Relaxed crystal structures

Mo2TeSe3 (P3m1), relaxed in optB86b-vdW:
{"group": "P3m1", "cell": {"a": 3.358, "c": 13.301}, "sites": [["Mo", "1a", 0, 0, 0], ["Mo", "1b", "1/3", "2/3", 0.4847], ["Te", "1a", 0, 0, 0.6273], ["Se", "1a", 0, 0, 0.3612], ["Se", "1b", "1/3", "2/3", 0.1248], ["Se", "1b", "1/3", "2/3", 0.8755]]}

TeO2 (P21/c), relaxed in optB86b-vdW:
{"group": "P2_1/c", "cell": {"a": 6.084, "b": 5.407, "c": 5.713, "beta": 101.45}, "sites": [["Te", "4e", 0.2407, 0.0199, 0.6777], ["O", "4e", 0.0569, 0.6566, 0.8534], ["O", "4e", 0.3533, 0.2344, -0.0184]]}

AsTeI (P3m1), relaxed in optB86b-vdW:
{"group": "P3m1", "cell": {"a": 4.054, "c": 6.671}, "sites": [["As", "1a", 0, 0, 0], ["Te", "1c", "2/3", "1/3", 0.7665], ["I", "1b", "1/3", "2/3", 0.2951]]}

PTeI (P3m1), relaxed in optB86b-vdW:
{"group": "P3m1", "cell": {"a": 3.939, "c": 6.58}, "sites": [["P", "1a", 0, 0, 0], ["Te", "1c", "2/3", "1/3", 0.7737], ["I", "1b", "1/3", "2/3", 0.2894]]}

GeTe3I2 (P-3m1), relaxed in optB86b-vdW:
{"group": "P-3m1", "cell": {"a": 4.215, "c": 13.627}, "sites": [["Te", "1a", 0, 0, 0], ["Te", "2d", "1/3", "2/3", 0.1342], ["Ge", "1b", 0, 0, 0.5], ["I", "2d", "1/3", "2/3", 0.6303]]}

WTe2 (P-6m2), relaxed in optB86b-vdW:
{"group": "P-6m2", "cell": {"a": 3.528, "c": 7.813}, "sites": [["W", "1a", 0, 0, 0], ["Te", "2h", "1/3", "2/3", 0.2333]]}

AsPTe2I2 (P3m1), relaxed in optB86b-vdW:
{"group": "P3m1", "cell": {"a": 3.995, "c": 13.263}, "sites": [["As", "1a", 0, 0, 0], ["P", "1a", 0, 0, 0.5002], ["Te", "1c", "2/3", "1/3", 0.3896], ["Te", "1c", "2/3", "1/3", 0.8806], ["I", "1b", "1/3", "2/3", 0.1501], ["I", "1b", "1/3", "2/3", 0.6423]]}

As2PTe3I3 (P31m), relaxed in optB86b-vdW:
{"group": "P31m", "cell": {"a": 6.958, "c": 6.652}, "sites": [["P", "1a", 0, 0, 0.993], ["As", "2b", "1/3", "2/3", 0.0175], ["Te", "3c", 0.3225, 0, 0.7783], ["I", "3c", 0.6663, 0, 0.3038]]}
